Relaxed structures from a DFT study of the aqueous cleavage of the Si-Sb bond of SiH2(OH)-SbH2 (a cluster model of antimony-doped silicon) by HF2⁻; 3 further explicit waters

They can include metastable forms and fragments. Learned potentials proposed many of the starting structures.

The reactants' complex (2 F, 12 H, 4 O, 1 Sb and 1 Si atoms, charge -1, singlet), relaxed in B3LYP-D4 in a continuum of water:
20
pbc="F F F"
O -1.401 -0.819 -0.307
Si -2.526 0.383 -0.514
Sb -1.602 2.813 -0.465
F 1.497 0.483 2.181
F -0.121 -1.138 1.93
O 2.161 1.199 -0.368
O 1.439 -2.887 0.45
O 1.055 -1.028 -1.666
H -0.949 -0.914 0.579
H -3.586 0.272 0.526
H -3.136 0.13 -1.843
H -0.622 2.443 0.896
H -0.343 2.39 -1.558
H 0.743 -0.261 2.08
H 1.492 1.862 -0.604
H 1.954 0.974 0.567
H 1.415 -2.332 -0.36
H 0.888 -2.371 1.075
H 0.135 -0.948 -1.334
H 1.507 -0.25 -1.265

The products' complex (2 F, 12 H, 4 O, 1 Sb and 1 Si atoms, charge -1, singlet), relaxed in B3LYP-D4 in a continuum of water:
20
pbc="F F F"
O 1.489 -0.264 -0.365
Si 1.872 0.265 1.199
Sb -1.328 -2.538 0.073
F 2.376 -1.341 1.666
F 1.366 1.888 0.721
O -2.42 0.977 -0.952
O -1.262 2.646 0.996
O -0.032 0.857 -2.294
H 1.578 -1.221 -0.488
H 0.81 0.25 2.237
H 3.238 0.786 1.461
H 0.011 -2.985 -0.906
H -1.98 -4.128 -0.005
H 0.312 1.747 -2.465
H -2.485 0.088 -0.566
H -0.466 -2.911 1.51
H -1.725 2.071 0.346
H -0.321 2.389 0.91
H -1.589 0.938 -1.49
H 0.556 0.485 -1.587

An intermediate (2 F, 12 H, 4 O, 1 Sb and 1 Si atoms, charge -1, singlet), relaxed in B3LYP-D4 in a continuum of water:
20
pbc="F F F"
O -0.392 0.386 -0.938
Si 1.129 -0.078 -1.939
Sb 2.488 -0.527 0.255
F -2.114 1.556 -2.091
F 2.567 -0.422 -2.91
O -0.057 1.969 1.253
O -1.21 0.022 2.807
O -1.653 -1.56 0.599
H -1.35 1.029 -1.583
H 1.09 1.309 -2.475
H 0.372 -1.157 -2.632
H 3.298 -1.913 -0.363
H 1.276 -1.504 0.979
H -0.814 -0.364 -0.454
H -0.128 1.442 0.413
H 0.895 2.021 1.43
H -0.795 0.782 2.326
H -2.018 0.383 3.202
H -1.053 -2.318 0.679
H -1.532 -1.057 1.443

An intermediate (2 F, 12 H, 4 O, 1 Sb and 1 Si atoms, charge -1, singlet), relaxed in B3LYP-D4 in a continuum of water:
20
pbc="F F F"
O -1.502 -0.824 -0.923
Si -2.572 0.402 -0.994
Sb 0.379 2.703 0.769
F -3.708 0.051 -2.11
F 0.535 -0.729 -2.415
O 2.118 0.159 -0.904
O 2.272 -1.731 0.905
O -0.3 -1.177 1.601
H -0.706 -0.817 -1.548
H -3.287 0.484 0.289
H -1.964 1.665 -1.45
H -0.921 1.686 1.299
H 1.136 2.544 2.319
H 1.65 0.918 -0.416
H -0.745 -1.173 0.724
H 2.263 -0.557 -0.203
H 1.349 -1.598 1.248
H 1.371 -0.261 -1.645
H -0.223 -0.227 1.804
H 2.856 -1.521 1.65
